Relaxed point defects in Sc3MgC2 (P63/mmc)

Each is one defect in a periodic cell, named by the atoms that it adds and removes. Nearby atoms may have rearranged, and its site needn't be the most stable one. Unless it was free, the lattice is the bulk crystal's, which may come from another functional.

O in place of one C atom (C35Mg18OSc54), relaxed in r2SCAN:
108
Lattice="-10.0456 0 0 5.0228 -8.6997 0 0 0 22.0388" pbc="T T T"
C -3.349 -7.733 1.448
C 0 -7.733 1.448
C 3.349 -7.733 1.448
C -5.023 -4.833 1.448
C -1.674 -4.833 1.448
C 1.674 -4.833 1.448
C -6.697 -1.933 1.448
C -3.348 -1.933 1.448
C 0 -1.933 1.448
Sc -5.023 -6.766 2.479
Sc -1.674 -6.766 2.478
Sc 1.674 -6.766 2.478
Sc -6.697 -3.867 2.478
Sc -3.348 -3.867 2.478
Sc 0 -3.867 2.478
Sc -8.371 -0.967 2.478
Sc -5.023 -0.967 2.479
Sc -1.674 -0.967 2.478
Mg -1.676 -8.699 5.534
Mg 1.676 -8.699 5.534
Mg -3.349 -5.8 5.535
Mg 0 -5.797 5.535
Mg 3.349 -5.8 5.535
Mg -5.023 -2.902 5.534
Mg -1.672 -2.901 5.535
Mg 1.672 -2.901 5.535
Mg 0 0.001 5.535
Sc -5.023 -6.766 8.542
Sc -1.674 -6.773 8.531
Sc 1.674 -6.773 8.531
Sc -6.692 -3.863 8.531
Sc -3.354 -3.863 8.531
Sc 0 -3.867 8.533
Sc -8.366 -0.964 8.531
Sc -5.023 -0.967 8.533
Sc -1.68 -0.964 8.531
C -3.36 -7.727 9.613
C 0 -7.728 9.58
C 3.36 -7.727 9.613
C -5.023 -4.846 9.613
C -1.68 -4.837 9.595
C 1.68 -4.837 9.595
C -6.702 -1.936 9.58
C -3.344 -1.936 9.58
C 0 -1.927 9.595
Sc -3.302 -5.773 10.985
Sc 0 -5.796 11.021
Sc 3.302 -5.773 10.985
Sc -5.023 -2.9 11.022
Sc -1.671 -2.902 11.021
Sc 1.671 -2.902 11.021
Sc 0 -0.054 10.985
Sc -6.697 0 11.022
Sc -3.348 0 11.022
O -5.023 -6.766 12.515
C -1.713 -6.771 12.478
C 1.713 -6.771 12.478
C -6.674 -3.898 12.478
C -3.372 -3.898 12.478
C 0 -3.867 12.481
C -5.023 -0.967 12.474
C -8.387 -0.931 12.478
C -1.659 -0.931 12.478
Sc -3.346 -7.734 13.508
Sc 0 -7.739 13.516
Sc 3.346 -7.734 13.508
Sc -5.023 -4.831 13.508
Sc -1.674 -4.833 13.533
Sc 1.674 -4.833 13.533
Sc -6.692 -1.93 13.516
Sc -3.354 -1.93 13.516
Sc 0 -1.934 13.533
Mg -5.023 -8.679 16.46
Mg -6.679 -5.81 16.46
Mg -3.367 -5.81 16.46
Mg 0 -5.798 16.508
Mg -5.023 -2.901 16.485
Mg -1.673 -2.901 16.508
Mg 1.673 -2.901 16.508
Mg -6.698 0 16.485
Mg -3.348 0 16.485
Sc -3.35 -7.732 19.551
Sc 0 -7.734 19.553
Sc 3.35 -7.732 19.551
Sc -5.023 -4.834 19.551
Sc -1.673 -4.833 19.551
Sc 1.673 -4.833 19.551
Sc -6.696 -1.933 19.553
Sc -3.349 -1.933 19.553
Sc 0 -1.934 19.551
C -5.023 -6.766 20.582
C -1.675 -6.766 20.58
C 1.675 -6.766 20.58
C -6.697 -3.867 20.58
C -3.349 -3.867 20.58
C 0 -3.867 20.584
C -8.372 -0.966 20.58
C -5.023 -0.967 20.583
C -1.674 -0.966 20.58
Sc -3.349 -5.8 22.034
Sc 0 -5.799 22.034
Sc 3.349 -5.8 22.034
Sc -5.023 -2.9 22.035
Sc -1.674 -2.9 22.034
Sc 1.674 -2.9 22.034
Sc -6.697 0 22.035
Sc -3.348 0 22.035
Sc 0 0 22.034
